Relaxed surfaces of Sb4Zn6Te5AlGa (P21)

Miller indices refer to the conventional cell with roughly a = 26.9 Å, b = 6.0 Å, c = 6.1 Å, beta = 90.0°. A slab's termination, or an adsorbate's site, needn't be the most stable one. Unless it was free, the lattice is the bulk crystal's, which may come from another functional.

A (100) slab (2 Al, 2 Ga, 8 Sb, 10 Te and 12 Zn atoms), relaxed in r2SCAN+rVV10 with the first 24 atoms held:
34
Lattice="6.0102 0 0 0 6.1299 0 0 0 40.9966" pbc="T T F"
Te 4.477 1.498 11.682
Te 1.522 4.647 11.687
Zn 0.028 0.049 13.229
Zn 2.958 3.036 13.201
Sb 1.503 1.544 14.718
Te 4.529 4.57 14.743
Al 2.992 0.019 16.269
Ga 0.062 3.007 16.335
Sb 4.515 1.516 17.847
Sb 1.51 4.609 17.841
Ga 3.067 3.117 19.353
Al 5.997 6.105 19.419
Te 1.524 1.554 20.945
Sb 4.508 4.581 20.97
Zn 5.963 3.089 22.487
Zn 3.033 6.076 22.459
Te 4.527 1.477 24.001
Te 1.472 4.626 24.006
Zn 3.007 3.058 25.423
Zn 6.001 6.115 25.628
Te 1.534 1.615 27.044
Te 4.466 4.494 27.058
Zn 2.996 6.122 28.548
Zn 6.008 3.051 28.716
Zn 6.005 0.006 8.464
Te 1.684 1.756 8.535
Te 4.317 4.386 8.559
Zn 2.994 0.013 10.082
Zn 0.004 3.065 10.185
Sb 4.955 0.977 29.975
Sb 1.041 5.133 29.976
Zn 3 3.062 32.379
Sb 4.194 0.82 32.664
Sb 1.804 5.302 32.664

A (30-1) slab (6 Al, 6 Ga, 24 Sb, 30 Te and 36 Zn atoms), relaxed in r2SCAN+rVV10:
102
Lattice="6.0102 0 0 0 32.5694 0 0 0 29.5976" pbc="T T F"
Te 1.716 13.49 7.358
Te 4.438 24.879 7.353
Sb 2.15 3.186 8.002
Zn 0.102 15.244 8.008
Sb 4.718 20.664 8.014
Te 1.602 9.321 8.221
Zn 0.402 11.544 8.532
Al 3.366 22.925 8.458
Te 1.527 31.639 8.504
Zn 0.372 1.364 8.664
Te 1.534 27.362 9.122
Ga 3.359 18.865 9.197
Zn 0.241 7.434 9.321
Sb 4.344 16.381 9.339
Zn 0.335 29.572 9.45
Zn 5.834 25.395 9.497
Zn 2.982 14.161 9.626
Sb 4.04 1.843 9.748
Sb 1.021 5.012 9.775
Te 4.454 12.027 10.13
Sb 1.35 23.267 10.084
Ga 5.991 21.059 10.352
Zn 2.861 9.895 10.481
Zn 2.921 32.195 10.681
Te 4.358 7.844 11.03
Sb 1.438 18.893 10.973
Te 4.376 29.962 11.035
Sb 4.927 3.897 11.415
Zn 2.945 5.603 11.447
Al 6.003 16.691 11.411
Zn 2.795 27.788 11.372
Te 1.472 14.504 11.818
Te 4.414 25.707 11.759
Zn 2.855 23.64 12.152
Zn 5.907 12.355 12.332
Te 4.456 21.465 12.609
Te 1.428 10.269 12.668
Zn 5.936 8.102 13.149
Al 2.956 19.342 13.124
Sb 1.885 32.11 13.148
Zn 5.93 30.347 13.169
Sb 4.47 17.172 13.528
Te 1.459 6.016 13.608
Te 1.38 28.171 13.619
Zn 5.922 3.814 13.871
Zn 5.906 26.047 13.853
Ga 3.054 14.997 13.999
Sb 4.429 12.816 14.371
Te 1.436 23.952 14.358
Sb 0.975 1.603 14.789
Zn 2.957 10.725 14.795
Zn 5.962 21.844 14.802
Sb 3.98 30.966 14.809
Te 4.442 8.618 15.24
Sb 1.424 19.753 15.227
Ga 0.048 17.572 15.598
Zn 2.901 6.522 15.744
Zn 2.917 28.755 15.727
Te 4.385 4.398 15.979
Te 4.464 26.553 15.99
Sb 1.465 15.397 16.07
Sb 4.89 0.459 16.449
Zn 2.925 2.222 16.428
Zn 2.931 24.467 16.449
Al 5.961 13.228 16.473
Te 4.434 22.301 16.93
Te 1.451 11.104 16.988
Zn 2.902 20.214 17.265
Zn 5.86 8.93 17.446
Te 1.408 6.863 17.838
Te 4.477 18.066 17.78
Zn 5.8 4.782 18.226
Al 2.998 15.878 18.187
Zn 5.95 26.966 18.15
Sb 1.922 28.672 18.183
Te 1.371 2.607 18.562
Sb 4.443 13.677 18.625
Te 1.353 24.725 18.568
Zn 5.926 0.375 18.917
Zn 5.867 22.674 19.117
Ga 2.985 11.511 19.246
Sb 4.355 9.302 19.514
Te 1.449 20.542 19.468
Sb 4.026 27.558 19.823
Sb 1.035 30.726 19.85
Zn 5.987 18.408 19.971
Zn 3.34 2.997 20.148
Zn 2.829 7.174 20.101
Sb 1.339 16.188 20.259
Zn 3.246 25.135 20.277
Ga 0.354 13.705 20.401
Te 4.539 5.207 20.475
Zn 3.377 31.206 20.933
Te 4.533 0.93 21.094
Al 0.361 9.645 21.139
Zn 3.408 21.025 21.065
Te 4.607 23.248 21.377
Sb 1.713 11.905 21.583
Zn 3.107 17.325 21.589
Sb 5.155 29.384 21.596
Te 1.433 7.69 22.245
Te 4.721 19.08 22.24

A (100) slab (2 Al, 2 Ga, 8 Sb, 10 Te and 12 Zn atoms), relaxed in r2SCAN+rVV10 with the first 24 atoms held:
34
Lattice="6.0102 0 0 0 6.1299 0 0 0 40.9599" pbc="T T F"
Sb 1.503 1.544 11.593
Te 4.529 4.57 11.618
Al 2.992 0.019 13.144
Ga 0.062 3.007 13.21
Sb 4.515 1.516 14.722
Sb 1.51 4.609 14.716
Ga 3.067 3.117 16.228
Al 5.997 6.105 16.294
Te 1.524 1.554 17.82
Sb 4.508 4.581 17.845
Zn 3.033 6.076 19.334
Zn 5.963 3.089 19.362
Te 4.527 1.477 20.876
Te 1.472 4.626 20.881
Zn 3.007 3.058 22.298
Zn 6.001 6.115 22.503
Te 1.534 1.615 23.919
Te 4.466 4.494 23.933
Zn 2.996 6.122 25.423
Zn 6.008 3.051 25.591
Sb 4.957 0.992 26.848
Sb 1.04 5.117 26.85
Sb 4.045 1.002 29.473
Sb 1.952 5.127 29.475
Zn 0.021 3.047 8.388
Te 4.307 1.33 8.469
Te 1.706 4.802 8.476
Zn 0.027 0.051 10.075
Zn 2.958 3.038 10.062
Zn 3 3.066 30.764
Zn 6.003 0 30.941
Te 1.313 1.802 32.481
Te 4.69 4.323 32.481
Zn 3.001 6.127 32.581

A (011) slab (6 Al, 6 Ga, 24 Sb, 30 Te and 36 Zn atoms), relaxed in r2SCAN+rVV10 with the first 34 atoms held:
102
Lattice="8.5847 0 0 -0.0039 26.8847 0 0 0 25.7898" pbc="T T F"
Sb 2.265 1.311 11.432
Zn 4.469 2.569 12.134
Zn 0.178 2.737 12.124
Te 2.313 7.279 12.084
Zn 4.474 8.798 12.076
Sb 2.298 13.444 12.124
Sb 6.611 13.438 12.144
Al 0.161 15.016 12.105
Te 2.263 19.598 12.107
Te 6.65 19.603 12.13
Zn 4.455 21.02 12.129
Zn 0.165 21.225 12.114
Sb 1.614 25.57 12.075
Te 6.63 7.284 12.178
Zn 0.185 8.826 12.184
Ga 4.456 14.95 12.212
Sb 7.302 25.572 12.166
Sb 6.675 1.313 12.825
Te 4.419 4.24 14.236
Te 4.459 22.655 14.175
Te 0.311 4.227 14.314
Zn 6.664 5.657 14.276
Zn 2.357 5.862 14.278
Sb 0.219 10.315 14.284
Te 4.47 10.34 14.272
Ga 2.273 11.932 14.28
Al 6.673 11.866 14.281
Te 0.212 16.542 14.307
Sb 4.492 16.567 14.266
Zn 2.408 18.084 14.26
Zn 6.592 18.056 14.259
Zn 6.651 24.145 14.266
Zn 2.349 24.313 14.267
Te 0.248 22.641 14.358
Sb 6.313 1.444 6.958
Te 2.307 7.128 7.649
Te 6.57 7.183 7.595
Sb 2.27 13.285 7.563
Sb 6.623 13.269 7.562
Te 6.512 19.396 7.627
Te 2.321 19.449 7.65
Sb 2.876 25.586 7.762
Sb 5.648 25.867 8.053
Zn 4.42 2.504 8.303
Zn 0.152 8.357 8.308
Zn 4.436 8.462 8.313
Zn 0.101 20.561 8.319
Zn 8.284 2.175 8.436
Al 4.448 14.495 8.389
Ga 0.15 14.584 8.382
Zn 4.44 20.702 8.408
Sb 2.143 1.257 8.597
Te 0.107 22.648 9.84
Zn 2.261 5.764 9.892
Zn 6.572 5.951 9.903
Al 2.344 11.954 9.884
Ga 6.512 11.994 9.897
Zn 2.241 18.097 9.913
Zn 6.656 18.107 9.927
Zn 2.267 24.216 9.916
Te 0.028 4.291 9.977
Te 0.145 10.38 9.972
Sb 4.451 10.367 10.007
Sb 0.154 16.589 10.009
Te 4.452 16.558 10.029
Zn 6.577 24.249 9.963
Te 4.486 4.33 10.106
Te 4.44 22.667 10.074
Sb 6.676 1.37 15.726
Te 6.651 7.345 16.35
Sb 6.003 25.604 16.338
Sb 3.151 25.661 16.33
Zn 0.475 2.511 16.378
Zn 4.413 2.696 16.418
Zn 0.229 8.859 16.428
Sb 2.357 13.484 16.414
Sb 6.653 13.5 16.376
Al 4.5 15.062 16.447
Te 2.41 19.625 16.398
Te 6.696 19.637 16.369
Zn 4.555 21.195 16.434
Te 2.391 7.346 16.458
Zn 4.519 8.926 16.609
Ga 0.219 15.054 16.648
Zn 0.273 21.144 16.563
Sb 2.499 1.24 17.452
Zn 6.727 5.332 17.942
Zn 2.417 5.249 18
Zn 2.26 17.603 18.028
Zn 6.784 17.622 18.014
Zn 2.637 23.764 17.998
Al 2.436 11.483 18.095
Ga 6.51 11.554 18.087
Zn 6.716 23.775 18.079
Te 0.237 4.035 18.626
Te 4.614 4.132 18.715
Te 4.527 16.435 18.659
Te 0.374 22.692 18.684
Te 0.181 10.286 18.75
Te 4.668 22.36 18.783
Sb 0.222 16.329 18.904
Sb 4.519 10.15 18.975

A (011) slab (6 Al, 6 Ga, 24 Sb, 30 Te and 36 Zn atoms), relaxed in r2SCAN+rVV10 with the first 34 atoms held:
102
Lattice="8.5847 0 0 -0.0039 26.8847 0 0 0 25.7898" pbc="T T F"
Sb 2.265 1.311 11.432
Zn 4.469 2.569 12.134
Zn 0.178 2.737 12.124
Te 2.313 7.279 12.084
Zn 4.474 8.798 12.076
Sb 2.298 13.444 12.124
Sb 6.611 13.438 12.144
Al 0.161 15.016 12.105
Te 2.263 19.598 12.107
Te 6.65 19.603 12.13
Zn 4.455 21.02 12.129
Zn 0.165 21.225 12.114
Sb 1.614 25.57 12.075
Te 6.63 7.284 12.178
Zn 0.185 8.826 12.184
Ga 4.456 14.95 12.212
Sb 7.302 25.572 12.166
Sb 6.675 1.313 12.825
Te 4.419 4.24 14.236
Te 4.459 22.655 14.175
Te 0.311 4.227 14.314
Zn 6.664 5.657 14.276
Zn 2.357 5.862 14.278
Sb 0.219 10.315 14.284
Te 4.47 10.34 14.272
Ga 2.273 11.932 14.28
Al 6.673 11.866 14.281
Te 0.212 16.542 14.307
Sb 4.492 16.567 14.266
Zn 2.408 18.084 14.26
Zn 6.592 18.056 14.259
Zn 6.651 24.145 14.266
Zn 2.349 24.313 14.267
Te 0.248 22.641 14.358
Sb 6.312 1.436 6.966
Te 2.306 7.124 7.647
Te 6.568 7.181 7.593
Sb 2.272 13.288 7.556
Sb 6.62 13.268 7.559
Te 6.512 19.403 7.626
Te 2.324 19.453 7.649
Sb 2.871 25.583 7.744
Sb 5.647 25.86 8.049
Zn 4.42 2.502 8.305
Zn 0.151 8.354 8.306
Zn 4.434 8.457 8.311
Zn 0.104 20.563 8.32
Zn 8.286 2.169 8.435
Al 4.447 14.501 8.387
Ga 0.148 14.582 8.38
Zn 4.44 20.706 8.41
Sb 2.146 1.254 8.592
Te 0.111 22.65 9.843
Zn 2.259 5.757 9.892
Zn 6.571 5.949 9.903
Al 2.345 11.957 9.88
Ga 6.513 11.991 9.896
Zn 2.241 18.097 9.909
Zn 6.657 18.108 9.924
Zn 2.272 24.219 9.907
Te 0.024 4.287 9.975
Te 0.146 10.38 9.97
Sb 4.451 10.363 10.004
Sb 0.154 16.588 10.006
Te 4.452 16.564 10.031
Zn 6.579 24.251 9.961
Te 4.486 4.33 10.104
Te 4.441 22.67 10.077
Sb 6.666 1.368 15.725
Te 6.657 7.351 16.349
Sb 6.012 25.612 16.336
Sb 3.158 25.675 16.328
Zn 0.405 2.515 16.399
Zn 4.458 2.71 16.445
Zn 0.235 8.861 16.431
Sb 2.362 13.485 16.415
Sb 6.651 13.498 16.38
Te 2.407 19.625 16.401
Te 6.692 19.639 16.372
Zn 4.55 21.195 16.434
Te 2.396 7.345 16.459
Al 4.501 15.07 16.453
Zn 4.522 8.922 16.609
Ga 0.219 15.049 16.648
Zn 0.27 21.143 16.561
Sb 2.49 1.259 17.344
Zn 2.437 5.241 17.998
Zn 6.741 5.355 17.961
Zn 2.258 17.603 18.031
Zn 6.785 17.622 18.016
Zn 2.611 23.773 17.996
Al 2.442 11.483 18.097
Ga 6.511 11.549 18.09
Zn 6.708 23.787 18.081
Te 0.247 4.047 18.63
Te 4.64 4.148 18.729
Te 4.526 16.443 18.669
Te 0.36 22.694 18.685
Te 0.186 10.289 18.757
Te 4.651 22.384 18.775
Sb 0.221 16.325 18.904
Sb 4.522 10.144 18.979

A (920) slab (10 Al, 10 Ga, 40 Sb, 50 Te and 60 Zn atoms), relaxed in r2SCAN+rVV10 with the first 68 atoms held:
170
Lattice="6.1299 0 0 -0.0108 76.2695 0 0 0 24.7148" pbc="T T F"
Sb 0.997 70.063 11.219
Zn 0.004 37.868 11.443
Zn 3.062 71.689 11.377
Te 1.498 1.958 11.52
Zn 3.036 4.106 11.526
Zn -0.003 33.678 11.491
Te 4.504 35.775 11.527
Sb 5.111 66.082 11.477
Te 1.62 73.952 11.466
Sb 1.544 6.207 11.576
Te 4.642 40.06 11.558
Zn 0.043 42.207 11.599
Te 4.565 44.345 11.608
Al 0.014 46.51 11.608
Zn 3.056 76.139 11.597
Ga 3.007 8.369 11.707
Sb 1.516 10.539 11.682
Ga 3.117 12.628 11.729
Sb 4.603 48.67 11.677
Al 6.1 50.862 11.723
Te 1.554 14.845 11.77
Zn 3.089 17.046 11.756
Te 1.477 19.132 11.817
Zn 3.058 21.212 11.755
Sb 4.575 53.012 11.773
Zn 6.07 55.108 11.789
Te 4.621 57.305 11.785
Te 4.488 61.597 11.824
Zn 6.117 63.689 11.844
Te 1.615 23.4 11.866
Sb 5.127 31.283 11.864
Zn 6.109 59.5 11.892
Zn 3.051 25.668 11.969
Sb 0.992 27.299 12.119
Sb 1.002 29.797 13.338
Zn 3.068 31.423 13.496
Sb 5.117 25.816 13.596
Te 1.625 33.686 13.584
Te 1.493 37.961 13.638
Zn 3.03 40.109 13.644
Zn -0.008 69.682 13.61
Te 4.499 71.778 13.646
Zn -0.001 73.872 13.562
Zn 0.049 1.941 13.717
Te 4.57 4.079 13.727
Al 0.019 6.244 13.726
Zn 3.061 35.873 13.716
Sb 1.538 42.211 13.694
Te 4.636 76.064 13.677
Sb 4.609 8.404 13.796
Al 6.105 10.596 13.841
Ga 3.002 44.372 13.825
Sb 1.51 46.543 13.8
Ga 3.112 48.632 13.847
Sb 4.581 12.746 13.891
Zn 6.076 14.842 13.908
Te 4.626 17.039 13.904
Te 4.494 21.331 13.942
Te 1.549 50.849 13.889
Zn 3.083 53.05 13.874
Te 1.472 55.136 13.936
Zn 3.053 57.216 13.873
Zn 6.115 19.234 14.01
Zn 6.122 23.423 13.963
Te 1.61 59.403 13.984
Sb 5.122 67.286 13.983
Zn 3.046 61.671 14.087
Sb 0.986 63.302 14.237
Te 1.315 2.137 6.965
Te 1.351 6.393 7.085
Sb 1.241 10.663 7.06
Te 4.499 39.958 7.119
Te 4.466 44.309 7.105
Sb 4.358 53.018 7.131
Sb 4.445 57.256 7.109
Sb 1.322 14.933 7.151
Te 4.378 48.682 7.247
Sb 4.526 70.083 7.199
Te 1.524 19.137 7.34
Te 4.56 61.482 7.331
Te 1.319 23.367 7.375
Sb 5.011 35.233 7.373
Te 4.284 65.66 7.39
Te 1.499 27.701 7.524
Sb 0.549 31.548 7.678
Zn 2.586 4.295 7.792
Zn 2.532 8.602 7.83
Zn 5.694 42.129 7.806
Zn 5.682 46.455 7.848
Ga 2.547 12.763 7.894
Zn 5.624 37.716 7.854
Al 5.627 50.891 7.925
Zn 2.995 0.717 8.036
Ga 2.729 16.939 8.036
Al 5.684 55.174 7.959
Zn 5.751 59.267 8.011
Zn 2.682 21.341 8.105
Zn 2.57 25.49 8.098
Zn 5.439 67.856 8.061
Zn 5.686 63.619 8.175
Zn 2.46 29.995 8.476
Sb 0.863 34.019 9.016
Zn 3.13 35.634 9.191
Zn 0.058 2.017 9.332
Zn 3.062 44.36 9.326
Te 4.605 4.135 9.392
Zn 0.11 6.3 9.409
Al 0.034 10.585 9.419
Sb 4.922 30.036 9.386
Te 1.634 37.87 9.386
Zn 3.143 40.027 9.359
Te 1.568 42.179 9.438
Sb 1.538 46.458 9.444
Te 4.751 76.018 9.445
Te 4.564 8.401 9.492
Sb 4.587 12.717 9.549
Al 0.028 14.881 9.504
Ga 3.178 52.955 9.533
Zn 3.284 57.321 9.451
Zn 3.154 61.435 9.523
Zn 0.056 19.154 9.555
Ga 2.977 48.642 9.574
Sb 1.539 50.848 9.567
Sb 4.995 71.233 9.629
Sb 4.678 17.052 9.696
Te 4.69 21.304 9.7
Zn 0.065 23.513 9.697
Te 4.532 25.557 9.734
Zn 6.122 27.718 9.682
Te 1.588 55.149 9.656
Te 1.554 59.36 9.734
Zn 3.087 65.841 9.727
Zn 5.919 73.58 9.68
Te 1.616 63.607 9.771
Sb 1.013 67.524 10.022
Zn 2.658 67.329 14.864
Zn 5.645 33.619 15.14
Zn 5.661 37.914 15.279
Al 5.676 42.282 15.345
Zn 2.52 71.854 15.27
Zn 2.556 76.127 15.267
Ga 2.463 4.038 15.394
Ga 2.55 8.28 15.379
Zn 5.572 29.428 15.385
Zn 5.553 59.627 15.431
Zn 2.593 12.773 15.479
Zn 2.597 17.012 15.505
Al 5.598 46.539 15.48
Zn 5.571 50.789 15.514
Zn 5.578 55.237 15.547
Sb 0.758 65.752 15.65
Zn 2.68 21.3 15.769
Sb 5.042 62.165 15.846
Te 1.545 69.599 15.765
Te 4.235 31.553 15.924
Te 1.265 73.983 15.875
Te 4.458 35.769 15.971
Te 4.434 40.081 15.975
Sb 1.267 1.915 16.068
Te 1.35 10.511 16.125
Sb 5.18 26.946 16.149
Sb 1.217 6.219 16.158
Te 1.314 14.863 16.19
Sb 1.274 23.412 16.221
Sb 4.307 44.351 16.17
Sb 4.275 48.676 16.223
Te 4.414 53.017 16.167
Te 4.389 57.418 16.167
Te 1.357 19.133 16.27
Sb 1.583 25.909 17.101

A (920) slab (10 Al, 10 Ga, 40 Sb, 50 Te and 60 Zn atoms), relaxed in r2SCAN+rVV10 with the first 68 atoms held:
170
Lattice="6.1299 0 0 -0.0108 76.2695 0 0 0 24.7148" pbc="T T F"
Sb 0.997 70.063 11.219
Zn 0.004 37.868 11.443
Zn 3.062 71.689 11.377
Te 1.498 1.958 11.52
Zn 3.036 4.106 11.526
Zn -0.003 33.678 11.491
Te 4.504 35.775 11.527
Sb 5.111 66.082 11.477
Te 1.62 73.952 11.466
Sb 1.544 6.207 11.576
Te 4.642 40.06 11.558
Zn 0.043 42.207 11.599
Te 4.565 44.345 11.608
Al 0.014 46.51 11.608
Zn 3.056 76.139 11.597
Ga 3.007 8.369 11.707
Sb 1.516 10.539 11.682
Ga 3.117 12.628 11.729
Sb 4.603 48.67 11.677
Al 6.1 50.862 11.723
Te 1.554 14.845 11.77
Zn 3.089 17.046 11.756
Te 1.477 19.132 11.817
Zn 3.058 21.212 11.755
Sb 4.575 53.012 11.773
Zn 6.07 55.108 11.789
Te 4.621 57.305 11.785
Te 4.488 61.597 11.824
Zn 6.117 63.689 11.844
Te 1.615 23.4 11.866
Sb 5.127 31.283 11.864
Zn 6.109 59.5 11.892
Zn 3.051 25.668 11.969
Sb 0.992 27.299 12.119
Sb 1.002 29.797 13.338
Zn 3.068 31.423 13.496
Sb 5.117 25.816 13.596
Te 1.625 33.686 13.584
Te 1.493 37.961 13.638
Zn 3.03 40.109 13.644
Zn -0.008 69.682 13.61
Te 4.499 71.778 13.646
Zn -0.001 73.872 13.562
Zn 0.049 1.941 13.717
Te 4.57 4.079 13.727
Al 0.019 6.244 13.726
Zn 3.061 35.873 13.716
Sb 1.538 42.211 13.694
Te 4.636 76.064 13.677
Sb 4.609 8.404 13.796
Al 6.105 10.596 13.841
Ga 3.002 44.372 13.825
Sb 1.51 46.543 13.8
Ga 3.112 48.632 13.847
Sb 4.581 12.746 13.891
Zn 6.076 14.842 13.908
Te 4.626 17.039 13.904
Te 4.494 21.331 13.942
Te 1.549 50.849 13.889
Zn 3.083 53.05 13.874
Te 1.472 55.136 13.936
Zn 3.053 57.216 13.873
Zn 6.115 19.234 14.01
Zn 6.122 23.423 13.963
Te 1.61 59.403 13.984
Sb 5.122 67.286 13.983
Zn 3.046 61.671 14.087
Sb 0.986 63.302 14.237
Te 1.317 2.135 6.963
Te 1.354 6.391 7.083
Sb 1.245 10.662 7.059
Te 4.498 39.95 7.121
Te 4.467 44.305 7.106
Sb 4.358 53.016 7.131
Sb 4.446 57.253 7.111
Sb 1.327 14.932 7.151
Te 4.382 48.68 7.245
Te 1.525 19.136 7.339
Te 4.555 61.476 7.327
Sb 4.382 70.039 7.267
Te 1.318 23.366 7.376
Sb 5.015 35.219 7.37
Te 4.28 65.643 7.383
Te 1.494 27.696 7.518
Sb 0.556 31.548 7.679
Zn 2.588 4.294 7.792
Zn 2.535 8.601 7.828
Zn 5.694 42.123 7.806
Zn 5.684 46.452 7.849
Ga 2.552 12.761 7.894
Zn 5.621 37.708 7.858
Al 5.628 50.89 7.925
Zn 2.995 0.714 8.035
Ga 2.733 16.938 8.034
Al 5.685 55.171 7.96
Zn 5.752 59.268 8.009
Zn 2.682 21.339 8.104
Zn 2.571 25.488 8.096
Zn 5.403 67.843 8.086
Zn 5.688 63.609 8.17
Zn 2.465 29.98 8.472
Sb 0.866 34.021 9.014
Zn 3.139 35.633 9.191
Zn 0.061 2.02 9.331
Zn 3.063 44.359 9.326
Te 4.607 4.133 9.392
Zn 0.112 6.301 9.407
Al 0.037 10.584 9.417
Sb 4.929 30.04 9.383
Te 1.634 37.865 9.385
Zn 3.14 40.025 9.36
Te 1.568 42.177 9.438
Sb 1.539 46.457 9.445
Te 4.752 76.019 9.445
Te 4.567 8.4 9.49
Al 0.03 14.88 9.502
Ga 3.179 52.954 9.532
Zn 3.283 57.323 9.452
Zn 3.159 61.436 9.528
Sb 4.59 12.716 9.552
Zn 0.058 19.152 9.555
Ga 2.979 48.641 9.572
Sb 1.54 50.846 9.568
Sb 4.995 71.235 9.633
Sb 4.68 17.051 9.698
Te 4.689 21.302 9.699
Zn 0.064 23.51 9.698
Te 4.532 25.558 9.733
Zn 6.124 27.715 9.682
Te 1.589 55.147 9.657
Te 1.553 59.36 9.732
Zn 3.088 65.839 9.722
Zn 5.919 73.585 9.676
Te 1.613 63.605 9.766
Sb 1.012 67.527 10.016
Zn 2.654 67.349 14.868
Zn 5.646 33.619 15.14
Zn 5.661 37.914 15.279
Al 5.676 42.282 15.345
Zn 2.523 71.86 15.272
Zn 2.556 76.132 15.266
Ga 2.459 4.042 15.389
Ga 2.544 8.282 15.371
Zn 5.556 29.415 15.377
Zn 5.553 59.63 15.433
Zn 2.592 12.774 15.478
Zn 2.597 17.015 15.507
Al 5.597 46.54 15.48
Zn 5.57 50.791 15.514
Zn 5.579 55.241 15.547
Sb 0.76 65.752 15.643
Zn 2.679 21.308 15.768
Sb 5.044 62.169 15.845
Te 1.537 69.609 15.771
Te 4.236 31.552 15.92
Te 1.266 73.987 15.874
Te 4.459 35.769 15.971
Te 4.434 40.081 15.975
Sb 1.267 1.917 16.068
Te 1.349 10.513 16.125
Sb 1.217 6.22 16.159
Te 1.314 14.866 16.19
Sb 1.282 23.424 16.221
Sb 5.175 26.937 16.153
Sb 4.307 44.35 16.17
Sb 4.275 48.677 16.223
Te 4.415 53.019 16.166
Te 4.388 57.42 16.168
Te 1.359 19.137 16.27
Sb 1.616 25.933 17.064
